Relaxed structures from a DFT study of Be on Al's site next to a vacancy of Al in AlN (P63mc)

They can include metastable forms and reference structures, such as a clean host or a free molecule. Learned potentials proposed many of the starting structures, and made any amorphous part.

The perfect supercell (160 Al and 160 N atoms), relaxed in HSE06:
320
Lattice="-12.4285 0 -9.9579 -6.2142 0 14.9368 7.7678 13.4542 -4.9789" pbc="T T T"
Al -6.214 8.969 -12.447
Al -4.661 11.66 -12.447
N -7.768 6.279 -10.546
N -6.214 8.969 -10.546
N -4.661 11.66 -10.546
N -1.554 11.66 -10.546
Al -7.768 4.485 -9.957
Al -9.321 7.176 -9.957
Al -6.214 7.176 -9.957
Al -7.768 9.866 -9.957
Al -4.661 9.866 -9.957
Al -6.214 12.557 -9.957
Al -3.107 12.557 -9.957
Al 0 12.557 -9.957
N -12.428 1.794 -8.057
N -9.321 1.794 -8.057
N -10.875 4.485 -8.057
N -7.768 4.485 -8.057
N -9.321 7.176 -8.057
N -6.214 7.176 -8.057
N -3.107 7.176 -8.057
N -7.768 9.866 -8.057
N -4.661 9.866 -8.057
N -1.554 9.866 -8.057
N -6.214 12.557 -8.057
N -3.107 12.557 -8.057
N 0 12.557 -8.057
Al -10.875 0.897 -7.468
Al -9.321 3.588 -7.468
Al -6.214 3.588 -7.468
Al -7.768 6.279 -7.468
Al -4.661 6.279 -7.468
Al -9.321 8.969 -7.468
Al -6.214 8.969 -7.468
Al -3.107 8.969 -7.468
Al 0 8.969 -7.468
Al -7.768 11.66 -7.468
Al -4.661 11.66 -7.468
Al -1.554 11.66 -7.468
Al 1.554 11.66 -7.468
N -10.875 0.897 -5.567
N -7.768 0.897 -5.567
N -12.428 3.588 -5.567
N -9.321 3.588 -5.567
N -6.214 3.588 -5.567
N -10.875 6.279 -5.567
N -7.768 6.279 -5.567
N -4.661 6.279 -5.567
N -1.554 6.279 -5.567
N -9.321 8.969 -5.567
N -6.214 8.969 -5.567
N -3.107 8.969 -5.567
N 0 8.969 -5.567
N -7.768 11.66 -5.567
N -4.661 11.66 -5.567
N -1.554 11.66 -5.567
N 1.554 11.66 -5.567
N 4.661 11.66 -5.567
Al -12.428 1.794 -4.978
Al -9.321 1.794 -4.978
Al -6.214 1.794 -4.978
Al -10.875 4.485 -4.978
Al -7.768 4.485 -4.978
Al -4.661 4.485 -4.978
Al -1.554 4.485 -4.978
Al -9.321 7.176 -4.978
Al -6.214 7.176 -4.978
Al -3.107 7.176 -4.978
Al 0 7.176 -4.978
Al -7.768 9.866 -4.978
Al -4.661 9.866 -4.978
Al -1.554 9.866 -4.978
Al 1.554 9.866 -4.978
Al -6.214 12.557 -4.978
Al -3.107 12.557 -4.978
Al 0 12.557 -4.978
Al 3.107 12.557 -4.978
Al 6.214 12.557 -4.978
N -12.428 1.794 -3.078
N -9.321 1.794 -3.078
N -6.214 1.794 -3.078
N -3.107 1.794 -3.078
N -10.875 4.485 -3.078
N -7.768 4.485 -3.078
N -4.661 4.485 -3.078
N -1.554 4.485 -3.078
N -9.321 7.176 -3.078
N -6.214 7.176 -3.078
N -3.107 7.176 -3.078
N 0 7.176 -3.078
N 3.107 7.176 -3.078
N -10.875 9.866 -3.078
N -7.768 9.866 -3.078
N -4.661 9.866 -3.078
N -1.554 9.866 -3.078
N 1.554 9.866 -3.078
N 4.661 9.866 -3.078
N -9.321 12.557 -3.078
N -6.214 12.557 -3.078
N -3.107 12.557 -3.078
N 0 12.557 -3.078
N 3.107 12.557 -3.078
N 6.214 12.557 -3.078
Al -13.982 0.897 -2.489
Al -10.875 0.897 -2.489
Al -7.768 0.897 -2.489
Al -4.661 0.897 -2.489
Al -12.428 3.588 -2.489
Al -9.321 3.588 -2.489
Al -6.214 3.588 -2.489
Al -3.107 3.588 -2.489
Al 0 3.588 -2.489
Al -10.875 6.279 -2.489
Al -7.768 6.279 -2.489
Al -4.661 6.279 -2.489
Al -1.554 6.279 -2.489
Al 1.554 6.279 -2.489
Al -9.321 8.969 -2.489
Al -6.214 8.969 -2.489
Al -3.107 8.969 -2.489
Al 0 8.969 -2.489
Al 3.107 8.969 -2.489
Al -7.768 11.66 -2.489
Al -4.661 11.66 -2.489
Al -1.554 11.66 -2.489
Al 1.554 11.66 -2.489
Al 4.661 11.66 -2.489
N -13.982 0.897 -0.588
N -10.875 0.897 -0.588
N -7.768 0.897 -0.588
N -4.661 0.897 -0.588
N -1.554 0.897 -0.588
N -12.428 3.588 -0.588
N -9.321 3.588 -0.588
N -6.214 3.588 -0.588
N -3.107 3.588 -0.588
N 0 3.588 -0.588
N -10.875 6.279 -0.588
N -7.768 6.279 -0.588
N -4.661 6.279 -0.588
N -1.554 6.279 -0.588
N 1.554 6.279 -0.588
N -12.428 8.969 -0.588
N -9.321 8.969 -0.588
N -6.214 8.969 -0.588
N -3.107 8.969 -0.588
N 0 8.969 -0.588
N 3.107 8.969 -0.588
N -10.875 11.66 -0.588
N -7.768 11.66 -0.588
N -4.661 11.66 -0.588
N -1.554 11.66 -0.588
N 1.554 11.66 -0.588
N 4.661 11.66 -0.588
Al -15.536 1.794 0.001
Al -12.428 1.794 0.001
Al -9.321 1.794 0.001
Al -6.214 1.794 0.001
Al -3.107 1.794 0.001
Al 0 1.794 0.001
Al -13.982 4.485 0.001
Al -10.875 4.485 0.001
Al -7.768 4.485 0.001
Al -4.661 4.485 0.001
Al -1.554 4.485 0.001
Al 1.554 4.485 0.001
Al -12.428 7.176 0.001
Al -9.321 7.176 0.001
Al -6.214 7.176 0.001
Al -3.107 7.176 0.001
Al 0 7.176 0.001
Al -10.875 9.866 0.001
Al -7.768 9.866 0.001
Al -4.661 9.866 0.001
Al -1.554 9.866 0.001
Al 1.554 9.866 0.001
Al -9.321 12.557 0.001
Al -6.214 12.557 0.001
Al -3.107 12.557 0.001
Al 0 12.557 0.001
Al 3.107 12.557 0.001
N -15.536 1.794 1.901
N -12.428 1.794 1.901
N -9.321 1.794 1.901
N -6.214 1.794 1.901
N -3.107 1.794 1.901
N -13.982 4.485 1.901
N -10.875 4.485 1.901
N -7.768 4.485 1.901
N -4.661 4.485 1.901
N -1.554 4.485 1.901
N -12.428 7.176 1.901
N -9.321 7.176 1.901
N -6.214 7.176 1.901
N -3.107 7.176 1.901
N 0 7.176 1.901
N -10.875 9.866 1.901
N -7.768 9.866 1.901
N -4.661 9.866 1.901
N -1.554 9.866 1.901
N 1.554 9.866 1.901
N -9.321 12.557 1.901
N -6.214 12.557 1.901
N -3.107 12.557 1.901
N 0 12.557 1.901
N 3.107 12.557 1.901
Al -17.089 0.897 2.49
Al -13.982 0.897 2.49
Al -10.875 0.897 2.49
Al -7.768 0.897 2.49
Al -4.661 0.897 2.49
Al -1.554 0.897 2.49
Al -15.536 3.588 2.49
Al -12.428 3.588 2.49
Al -9.321 3.588 2.49
Al -6.214 3.588 2.49
Al -3.107 3.588 2.49
Al 0 3.588 2.49
Al -13.982 6.279 2.49
Al -10.875 6.279 2.49
Al -7.768 6.279 2.49
Al -4.661 6.279 2.49
Al -1.554 6.279 2.49
Al 1.554 6.279 2.49
Al -9.321 8.969 2.49
Al -6.214 8.969 2.49
Al -3.107 8.969 2.49
Al 0 8.969 2.49
Al -7.768 11.66 2.49
Al -4.661 11.66 2.49
Al -1.554 11.66 2.49
Al 1.554 11.66 2.49
N -17.089 0.897 4.391
N -13.982 0.897 4.391
N -10.875 0.897 4.391
N -7.768 0.897 4.391
N -4.661 0.897 4.391
N -1.554 0.897 4.391
N -15.536 3.588 4.391
N -12.428 3.588 4.391
N -9.321 3.588 4.391
N -6.214 3.588 4.391
N -3.107 3.588 4.391
N -10.875 6.279 4.391
N -7.768 6.279 4.391
N -4.661 6.279 4.391
N -1.554 6.279 4.391
N -9.321 8.969 4.391
N -6.214 8.969 4.391
N -3.107 8.969 4.391
N 0 8.969 4.391
N -4.661 11.66 4.391
N -1.554 11.66 4.391
N 1.554 11.66 4.391
Al -15.536 1.794 4.98
Al -12.428 1.794 4.98
Al -9.321 1.794 4.98
Al -6.214 1.794 4.98
Al -3.107 1.794 4.98
Al -10.875 4.485 4.98
Al -7.768 4.485 4.98
Al -4.661 4.485 4.98
Al -1.554 4.485 4.98
Al -9.321 7.176 4.98
Al -6.214 7.176 4.98
Al -3.107 7.176 4.98
Al 0 7.176 4.98
Al -7.768 9.866 4.98
Al -4.661 9.866 4.98
Al -1.554 9.866 4.98
Al 1.554 9.866 4.98
Al -3.107 12.557 4.98
Al 0 12.557 4.98
Al 3.107 12.557 4.98
N -12.428 1.794 6.88
N -9.321 1.794 6.88
N -6.214 1.794 6.88
N -3.107 1.794 6.88
N -10.875 4.485 6.88
N -7.768 4.485 6.88
N -4.661 4.485 6.88
N -1.554 4.485 6.88
N -6.214 7.176 6.88
N -3.107 7.176 6.88
N 0 7.176 6.88
N -4.661 9.866 6.88
N -1.554 9.866 6.88
N -3.107 12.557 6.88
N 0 12.557 6.88
Al -13.982 0.897 7.469
Al -10.875 0.897 7.469
Al -7.768 0.897 7.469
Al -4.661 0.897 7.469
Al -9.321 3.588 7.469
Al -6.214 3.588 7.469
Al -3.107 3.588 7.469
Al -7.768 6.279 7.469
Al -4.661 6.279 7.469
Al -1.554 6.279 7.469
Al -3.107 8.969 7.469
Al 0 8.969 7.469
Al -1.554 11.66 7.469
Al 1.554 11.66 7.469
N -10.875 0.897 9.37
N -7.768 0.897 9.37
N -4.661 0.897 9.37
N -9.321 3.588 9.37
N -6.214 3.588 9.37
N -3.107 3.588 9.37
N -4.661 6.279 9.37
N -1.554 6.279 9.37
N -3.107 8.969 9.37
Al -9.321 1.794 9.959
Al -6.214 1.794 9.959
Al -4.661 4.485 9.959
Al -3.107 7.176 9.959
Al -1.554 9.866 9.959
N -6.214 1.794 11.859
N -4.661 4.485 11.859
Al -7.768 0.897 12.448

A periodic cell (78 Al, 1 Be and 80 N atoms), relaxed in HSE06:
159
Lattice="-12.4285 0 0 6.2142 -5.3817 9.9579 -1.5536 13.4542 0" pbc="T T T"
Al -3.088 1.791 0.001
Al -12.492 1.946 0.047
Al -1.653 4.55 0.015
Al -9.336 7.165 0.016
Al -10.865 9.865 0.003
Al -7.774 9.869 0.004
Al -3.037 12.567 0.011
Al -11.058 4.487 0.053
Al -7.475 4.619 0.129
Be -12.401 12.115 0.184
N -10.874 -0.917 1.821
N -7.765 -0.897 1.905
N -4.658 -0.896 1.898
N -1.544 -0.889 1.905
N -6.202 1.797 1.901
N -3.092 1.798 1.903
N 0.007 1.805 1.897
N -10.883 4.485 1.903
N -7.775 4.488 1.912
N -4.675 4.481 1.894
N -1.569 4.492 1.914
N -9.323 7.168 1.908
N -6.221 7.165 1.886
N -3.112 7.165 1.879
N 0.001 7.163 1.89
N -10.867 9.855 1.903
N -7.768 9.857 1.903
N -4.655 9.865 1.899
N -1.541 9.859 1.883
N -9.333 1.808 2.132
Al -10.839 0.878 2.458
Al -7.797 0.915 2.458
Al -4.661 0.898 2.478
Al -1.545 0.896 2.496
Al -9.338 3.552 2.52
Al -6.206 3.556 2.522
Al -3.116 3.586 2.502
Al -0.01 3.59 2.522
Al -10.878 6.283 2.508
Al -7.775 6.298 2.524
Al -4.661 6.276 2.485
Al -1.558 6.285 2.497
Al -9.322 8.971 2.496
Al -6.217 8.968 2.471
Al -3.088 8.96 2.454
Al 0.009 8.965 2.481
Al -10.875 11.674 2.459
Al -7.778 11.668 2.467
Al -4.656 11.671 2.465
Al -1.535 11.665 2.461
N -3.07 8.941 4.333
N -9.329 -1.799 4.374
N -6.216 -1.798 4.376
N -3.104 -1.789 4.375
N -0.002 -1.803 4.372
N -7.736 0.887 4.401
N -4.654 0.901 4.387
N -1.556 0.899 4.399
N 1.515 0.868 4.397
N -9.319 3.642 4.427
N -6.215 3.593 4.409
N -3.112 3.59 4.4
N 0.001 3.59 4.407
N -7.756 6.287 4.407
N -4.662 6.277 4.38
N -1.546 6.275 4.39
N 1.557 6.287 4.403
N -9.312 8.964 4.398
N -6.211 8.962 4.37
N 0.014 8.96 4.379
Al -7.776 -0.892 4.95
Al -4.672 -0.895 4.941
Al -9.326 1.793 4.87
Al -4.615 9.84 4.864
Al -1.544 -0.901 4.952
Al 1.549 -0.906 4.971
Al -6.215 1.786 4.982
Al -3.11 1.795 4.98
Al 0.003 1.786 4.986
Al -7.765 4.497 5.013
Al -4.661 4.493 4.998
Al -1.556 4.489 4.992
Al 1.554 4.498 5.004
Al -9.314 7.176 5.004
Al -6.2 7.177 4.983
Al -3.103 7.166 4.981
Al 0 7.178 4.993
Al -7.762 9.873 4.954
Al -1.54 9.856 4.955
Al 1.558 9.867 4.972
N -4.568 9.817 6.715
N 0.032 -3.588 6.842
N 3.097 1.807 6.836
N -6.185 -3.572 6.876
N 3.13 -3.593 6.878
N -7.792 -0.889 6.854
N -4.667 -0.912 6.863
N -1.574 -0.92 6.896
N 1.543 -0.903 6.876
N -6.205 1.79 6.888
N -3.11 1.787 6.886
N -0.013 1.791 6.891
N -7.749 4.507 6.909
N -4.661 4.495 6.895
N -1.555 4.481 6.886
N 1.549 4.497 6.897
N -3.11 7.146 6.864
N -9.294 7.176 6.906
N -6.195 7.217 6.897
N 0.006 7.174 6.892
Al -3.119 -1.895 7.259
Al -6.116 9.028 7.302
Al 0.003 -1.819 7.446
Al -7.789 0.911 7.431
Al 1.56 0.9 7.437
Al 3.111 3.593 7.448
Al -6.259 -1.765 7.453
Al 3.099 -1.797 7.452
Al -4.659 0.883 7.458
Al -1.562 0.887 7.451
Al -6.204 3.586 7.477
Al -3.108 3.59 7.472
Al -0.003 3.594 7.469
Al -7.723 6.304 7.526
Al -4.664 6.294 7.526
Al -1.561 6.282 7.492
Al 1.565 6.291 7.488
Al -3.061 8.943 7.489
Al 0.009 8.97 7.477
Al 3.134 8.974 7.465
N -4.486 -3.47 9.07
N -3.856 -2.388 9.07
N -1.424 -4.554 9.291
N 4.633 0.931 9.346
N 1.6 -4.477 9.373
N 4.733 -4.465 9.369
N 0.009 -1.806 9.354
N 3.084 -1.797 9.358
N -6.377 -1.694 9.361
N -4.649 0.846 9.367
N -1.562 0.881 9.366
N 1.545 0.894 9.355
N -6.199 3.569 9.372
N -3.105 3.563 9.372
N 0.004 3.596 9.371
N 3.108 3.606 9.358
N -7.673 6.305 9.417
N -4.726 6.281 9.416
N -1.557 6.255 9.384
N 1.588 6.303 9.385
Al -6.226 1.788 9.948
Al 0.021 1.826 9.947
Al 3.094 1.818 9.94
Al 4.676 4.487 9.944
Al -0.007 7.181 9.949
Al -0.029 -3.639 9.951
Al 1.574 -0.903 9.95
Al 1.562 4.508 9.95
Al -3.153 7.228 9.955

A periodic cell (78 Al, 1 Be and 80 N atoms, charge +1, net moment 1 μB), relaxed in HSE06:
159
Lattice="-12.4285 0 0 6.2142 -5.3817 9.9579 -1.5536 13.4542 0" pbc="T T T"
Al -12.469 1.823 0.037
Al -6.171 1.827 0.028
Al -3.104 1.797 0.004
Al -10.93 4.512 0.03
Al -7.716 4.509 0.031
Al -4.649 4.491 0.003
Al -1.56 4.488 0.007
Al -12.434 7.183 0.004
Al -9.322 7.174 0.002
Al -6.205 7.182 0.003
Al -3.105 7.178 0.004
Al -10.876 9.855 0.002
Al -7.765 9.855 0.001
Al -4.66 9.871 0.004
Al -1.555 9.862 0.007
Al -12.424 12.503 0.035
Al -9.327 12.495 0.023
Al -6.215 12.556 0
Al -3.108 12.557 0.001
N -7.771 -0.902 1.902
N -4.665 -0.896 1.899
N -1.557 -0.897 1.898
N -10.878 -0.824 1.916
N -6.236 1.793 1.91
N -3.097 1.79 1.901
N 0.06 1.754 1.918
N -10.881 4.487 1.909
N -7.781 4.463 1.912
N -4.663 4.476 1.901
N -1.54 4.467 1.905
N -9.325 7.175 1.9
N -6.217 7.167 1.901
N -3.102 7.173 1.903
N 0.001 7.179 1.901
N -10.881 9.886 1.901
N -7.769 9.863 1.9
N -4.662 9.865 1.904
N -1.549 9.882 1.905
Be -10.934 0.863 2.127
N -9.445 1.725 2.202
Al -7.769 0.866 2.514
Al -4.656 0.895 2.489
Al -1.525 0.891 2.485
Al -9.35 3.603 2.518
Al -6.215 3.586 2.509
Al -3.102 3.583 2.492
Al 0.017 3.553 2.5
Al -10.879 6.287 2.498
Al -7.775 6.278 2.492
Al -4.658 6.274 2.486
Al -1.547 6.27 2.487
Al -9.329 8.975 2.485
Al -6.215 8.965 2.486
Al -3.102 8.973 2.485
Al 0.001 8.976 2.488
Al -10.896 11.692 2.496
Al -7.766 11.654 2.487
Al -4.661 11.661 2.485
Al -1.544 11.692 2.481
N -9.317 -1.797 4.392
N -6.218 -1.792 4.383
N -3.106 -1.791 4.39
N 0.003 -1.792 4.38
N -7.755 0.895 4.406
N -4.66 0.9 4.385
N -1.555 0.902 4.384
N -9.317 3.602 4.41
N -6.214 3.589 4.4
N -3.106 3.587 4.392
N 0.001 3.594 4.395
N -7.77 6.279 4.386
N -4.66 6.273 4.381
N -1.549 6.278 4.386
N 1.554 6.279 4.395
N -9.323 8.967 4.384
N -6.214 8.969 4.39
N -3.107 8.969 4.39
N 0.004 8.969 4.386
N 1.567 0.905 4.622
Al 1.557 -0.953 4.986
Al -7.766 -0.903 4.989
Al -4.667 -0.894 4.964
Al -1.547 -0.892 4.964
Al -9.264 1.829 5.008
Al -6.2 1.797 4.988
Al -3.109 1.794 4.977
Al -0.047 1.825 4.989
Al -7.758 4.497 4.99
Al -4.656 4.484 4.982
Al -1.556 4.49 4.978
Al 1.549 4.492 4.994
Al -9.321 7.176 4.98
Al -6.212 7.169 4.962
Al -3.106 7.167 4.961
Al -0.001 7.177 4.979
Al -7.774 9.868 4.962
Al -4.66 9.867 4.957
Al -1.549 9.866 4.959
Al 1.558 9.859 4.976
N -6.218 -3.583 6.859
N -3.105 -3.587 6.881
N 0.007 -3.58 6.858
N 3.109 -3.587 6.877
N -7.766 -0.897 6.885
N -4.668 -0.895 6.862
N -1.544 -0.895 6.861
N 1.557 -0.898 6.885
N -6.212 1.794 6.884
N -3.105 1.789 6.879
N 0.001 1.795 6.886
N 3.117 1.8 6.899
N -7.765 4.487 6.885
N -4.658 4.481 6.881
N -1.552 4.482 6.879
N 1.555 4.488 6.889
N -9.318 7.177 6.881
N -6.211 7.167 6.859
N -3.108 7.165 6.859
N -0.001 7.178 6.881
Al -3.107 -1.789 7.401
Al -6.216 8.966 7.398
Al -3.101 8.965 7.397
Al -6.212 -1.796 7.462
Al -0.002 -1.795 7.461
Al 3.114 -1.797 7.471
Al -7.759 0.894 7.479
Al -4.659 0.895 7.465
Al -1.555 0.893 7.468
Al 1.558 0.9 7.472
Al -6.212 3.589 7.471
Al -3.105 3.585 7.468
Al 0.002 3.595 7.474
Al 3.109 3.599 7.481
Al -7.764 6.282 7.467
Al -4.661 6.276 7.458
Al -1.554 6.277 7.462
Al 1.554 6.284 7.471
Al 0.001 8.972 7.461
Al 3.11 8.971 7.463
N -4.861 -4.603 9.281
N -1.349 -4.605 9.281
N -3.107 -1.555 9.287
N 1.559 -4.482 9.368
N 4.658 -4.482 9.367
N -6.219 -1.793 9.37
N 0.007 -1.789 9.367
N 3.108 -1.794 9.37
N -4.666 0.904 9.367
N -1.547 0.903 9.371
N 1.557 0.898 9.371
N 4.662 0.896 9.377
N -6.217 3.589 9.371
N -3.107 3.584 9.37
N 0.004 3.588 9.372
N 3.107 3.59 9.378
N -7.77 6.274 9.37
N -4.663 6.271 9.366
N -1.551 6.268 9.366
N 1.553 6.282 9.371

A periodic cell (78 Al, 1 Be and 80 N atoms), relaxed in HSE06:
159
Lattice="-12.4285 0 0 6.2142 -5.3817 9.9579 -1.5536 13.4542 0" pbc="T T T"
Al -12.431 1.787 0
Al -9.377 1.814 0.029
Al -6.155 1.827 0.024
Al -10.884 4.491 0.003
Al -7.773 4.49 0
Al -1.547 4.492 0
Al -12.414 7.203 0.002
Al -9.345 7.199 0.002
Al -6.222 7.171 0
Al -3.1 7.182 0
Al -7.831 9.806 0.023
Al -4.666 9.864 0.001
Al -1.517 9.861 0.001
Al -12.448 12.537 0.023
Al -6.168 12.591 0.025
Al -3.104 12.556 0
Be -10.878 9.801 0.053
N -10.884 -0.894 1.909
N -4.656 -0.891 1.908
N -1.557 -0.895 1.901
N -9.328 1.797 1.911
N -6.205 1.797 1.905
N -3.108 1.79 1.896
N 0.001 1.789 1.901
N -10.877 4.478 1.902
N -7.769 4.479 1.899
N -4.658 4.484 1.895
N -1.553 4.481 1.9
N -9.322 7.165 1.906
N -6.215 7.168 1.9
N -3.107 7.173 1.902
N -0.003 7.163 1.906
N -10.876 9.846 1.862
N -7.769 9.858 1.91
N -4.664 9.866 1.905
N -1.558 9.868 1.906
N -7.77 -0.893 2.144
Al -10.88 0.891 2.505
Al -4.654 0.901 2.509
Al -1.554 0.897 2.494
Al -7.768 0.955 2.514
Al -9.325 3.599 2.5
Al -6.212 3.599 2.492
Al -3.105 3.586 2.484
Al -0.001 3.585 2.491
Al -10.876 6.276 2.487
Al -7.772 6.277 2.489
Al -4.659 6.279 2.487
Al -1.553 6.276 2.489
Al -9.35 8.97 2.467
Al -6.216 8.958 2.488
Al -3.105 8.967 2.486
Al 0.018 8.971 2.45
Al -10.922 11.594 2.46
Al -7.722 11.626 2.507
Al -4.653 11.657 2.494
Al -1.562 11.656 2.49
N -9.323 -1.798 4.382
N -6.207 -1.798 4.401
N -3.108 -1.792 4.39
N -0.003 -1.79 4.389
N -7.766 0.906 4.405
N -4.661 0.898 4.4
N -1.556 0.897 4.394
N 1.553 0.899 4.399
N -9.321 3.588 4.397
N -6.217 3.585 4.382
N -3.108 3.58 4.375
N 0 3.583 4.391
N -7.766 6.272 4.39
N -4.661 6.274 4.385
N -1.559 6.273 4.397
N 1.555 6.271 4.389
N -9.321 8.964 4.385
N -6.216 8.963 4.387
N -3.11 8.964 4.396
N 0.002 8.969 4.372
Al -7.771 -0.899 4.976
Al -4.657 -0.893 4.99
Al -1.554 -0.896 4.983
Al 1.554 -0.898 4.976
Al -9.326 1.799 4.994
Al -6.208 1.803 5
Al -3.106 1.799 4.993
Al -0.003 1.793 4.987
Al -7.763 4.481 4.992
Al -4.66 4.475 4.971
Al -1.561 4.472 4.975
Al 1.551 4.483 4.985
Al -9.32 7.172 4.972
Al -6.214 7.167 4.979
Al -3.115 7.167 4.976
Al 0.004 7.178 4.957
Al -7.772 9.852 4.979
Al -4.668 9.865 4.968
Al -1.545 9.865 4.957
Al 1.555 9.858 4.966
N -4.659 4.469 6.846
N -6.211 -3.594 6.881
N -3.115 -3.589 6.866
N 0.007 -3.588 6.86
N 3.11 -3.588 6.873
N -7.765 -0.896 6.877
N -4.661 -0.899 6.884
N -1.555 -0.899 6.884
N 1.556 -0.897 6.877
N -6.212 1.798 6.89
N -3.11 1.795 6.888
N -0.003 1.791 6.885
N 3.108 1.795 6.888
N -7.76 4.48 6.889
N -1.566 4.469 6.87
N 1.549 4.481 6.887
N -9.32 7.172 6.875
N -6.208 7.167 6.877
N -3.117 7.165 6.904
N 0.004 7.179 6.858
Al -1.551 6.269 7.408
Al -3.108 8.967 7.406
Al -6.214 -1.798 7.467
Al -3.11 -1.797 7.466
Al 0.002 -1.794 7.46
Al 3.11 -1.793 7.463
Al -7.762 0.902 7.476
Al -4.662 0.899 7.478
Al -1.561 0.9 7.477
Al 1.553 0.899 7.47
Al -6.192 3.597 7.516
Al -3.134 3.592 7.514
Al -0.011 3.587 7.473
Al 3.112 3.591 7.48
Al -4.664 6.235 7.474
Al -7.765 6.274 7.47
Al 1.553 6.278 7.46
Al -6.212 8.956 7.465
Al 0.003 8.969 7.452
Al 3.108 8.964 7.461
N -1.549 -4.241 9.291
N -4.868 6.033 9.345
N -1.348 6.162 9.29
N -4.658 -4.506 9.373
N 1.563 -4.478 9.363
N 4.661 -4.487 9.365
N -6.214 -1.803 9.369
N -3.114 -1.793 9.368
N 0.007 -1.78 9.365
N 3.111 -1.789 9.366
N -4.666 0.888 9.373
N -1.564 0.899 9.375
N 1.555 0.904 9.369
N 4.667 0.901 9.374
N -6.179 3.603 9.397
N -3.165 3.598 9.397
N -0.013 3.587 9.375
N 3.11 3.594 9.378
N -7.783 6.279 9.369
N 1.557 6.281 9.366
Al 3.121 -3.579 9.954
Al 1.564 -0.884 9.955

A periodic cell (78 Al, 1 Be and 80 N atoms, charge -2), relaxed in HSE06:
159
Lattice="-12.4285 0 0 6.2142 -5.3817 9.9579 -1.5536 13.4542 0" pbc="T T T"
Al -9.284 1.771 0
Al -10.882 4.488 0
Al -9.346 7.201 0.004
Al -6.222 7.173 0.001
Al -7.836 9.823 0.039
Al -4.67 9.872 0.002
Al -1.515 9.87 -0.001
Al -12.425 12.546 0.03
Al -6.192 12.599 0.036
Al -3.104 12.561 0.005
Be -10.881 9.813 0.061
N -10.879 -0.897 1.914
N -4.652 -0.894 1.917
N -1.554 -0.897 1.905
N -9.326 1.799 1.912
N -6.204 1.8 1.906
N -3.105 1.793 1.897
N 0.001 1.791 1.903
N -10.88 4.484 1.905
N -7.769 4.485 1.902
N -4.654 4.488 1.897
N -1.552 4.483 1.894
N -9.323 7.168 1.909
N -6.213 7.171 1.901
N -3.105 7.176 1.894
N -0.005 7.167 1.902
N -10.878 9.848 1.864
N -7.765 9.854 1.919
N -4.663 9.866 1.903
N -1.558 9.869 1.902
N -7.761 -0.917 2.147
Al -10.862 0.891 2.493
Al -7.766 0.861 2.461
Al -4.67 0.901 2.498
Al -1.553 0.897 2.491
Al -9.321 3.581 2.488
Al -6.215 3.582 2.48
Al -3.106 3.585 2.48
Al 0 3.585 2.488
Al -10.877 6.279 2.486
Al -7.772 6.277 2.487
Al -4.658 6.279 2.483
Al -1.553 6.279 2.485
Al -9.35 8.983 2.469
Al -6.219 8.967 2.492
Al -3.103 8.971 2.484
Al 0.023 8.982 2.453
Al -10.847 11.633 2.453
Al -7.787 11.664 2.502
Al -4.66 11.66 2.498
Al -1.548 11.659 2.493
N -9.357 -1.819 4.408
N -6.172 -1.819 4.425
N -3.099 -1.796 4.394
N -0.01 -1.793 4.391
N -7.766 0.935 4.408
N -4.657 0.898 4.4
N -1.556 0.897 4.396
N 1.55 0.898 4.399
N -9.326 3.597 4.396
N -6.213 3.594 4.38
N -3.106 3.581 4.374
N -0.003 3.586 4.391
N -7.766 6.276 4.391
N -4.658 6.276 4.38
N -1.561 6.273 4.39
N 1.552 6.275 4.389
N -9.322 8.965 4.391
N -6.209 8.956 4.389
N -3.109 8.965 4.382
N -0.005 8.962 4.371
Al -7.77 -0.901 4.872
Al -4.653 -0.901 4.993
Al -1.553 -0.901 4.99
Al 1.552 -0.906 4.98
Al -9.317 1.798 4.98
Al -6.217 1.802 4.985
Al -3.109 1.796 4.991
Al 0 1.791 4.984
Al -7.763 4.482 4.985
Al -4.66 4.479 4.968
Al -1.563 4.476 4.977
Al 1.55 4.486 4.983
Al -9.321 7.177 4.974
Al -6.21 7.169 4.981
Al -3.114 7.177 4.985
Al -0.001 7.18 4.961
Al -7.763 9.855 4.984
Al -4.661 9.862 4.983
Al -1.551 9.861 4.972
Al 1.545 9.86 4.972
N -7.765 -0.896 6.841
N -4.657 4.472 6.843
N -6.211 -3.603 6.889
N -3.116 -3.592 6.865
N 0.008 -3.591 6.858
N 3.109 -3.597 6.882
N -4.652 -0.895 6.89
N -1.555 -0.9 6.89
N 1.547 -0.894 6.884
N -6.206 1.803 6.887
N -3.108 1.798 6.889
N -0.006 1.795 6.886
N 3.102 1.801 6.885
N -7.761 4.483 6.886
N -1.567 4.476 6.87
N 1.546 4.485 6.887
N -9.321 7.17 6.878
N -6.208 7.167 6.875
N -3.118 7.169 6.887
N 0.001 7.179 6.858
Al -6.219 -1.794 7.445
Al 3.115 -1.789 7.441
Al -7.762 0.893 7.447
Al -1.564 6.283 7.423
Al -3.107 -1.81 7.489
Al -0.002 -1.807 7.483
Al -4.661 0.898 7.478
Al -1.561 0.896 7.481
Al 1.551 0.898 7.469
Al -6.19 3.599 7.513
Al -3.133 3.597 7.517
Al -0.016 3.592 7.478
Al 3.111 3.593 7.476
Al -4.654 6.246 7.479
Al -7.761 6.278 7.475
Al 1.547 6.284 7.469
Al -6.203 8.958 7.477
Al -3.108 8.971 7.528
Al -0.007 8.972 7.467
Al 3.108 8.966 7.469
N -1.549 -4.331 9.323
N -4.886 6.016 9.333
N -1.34 6.153 9.289
N -4.655 -4.5 9.376
N 1.561 -4.472 9.367
N 4.661 -4.482 9.372
N -6.218 -1.797 9.36
N -3.129 -1.777 9.382
N 0.02 -1.766 9.377
N 3.115 -1.785 9.356
N -4.669 0.895 9.375
N -1.565 0.902 9.378
N 1.557 0.911 9.37
N 4.665 0.901 9.359
N -6.188 3.599 9.392
N -3.163 3.599 9.397
N -0.015 3.587 9.377
N 3.109 3.601 9.375
N -7.781 6.286 9.372
N 1.555 6.288 9.371
Al 4.666 -0.891 9.946
Al 3.116 1.804 9.948
Al -6.202 -3.593 9.954
Al -0.034 -3.599 9.954
Al 3.108 -3.577 9.951
Al -1.559 -0.906 9.954
Al 1.561 -0.888 9.951
Al -6.204 1.823 9.954
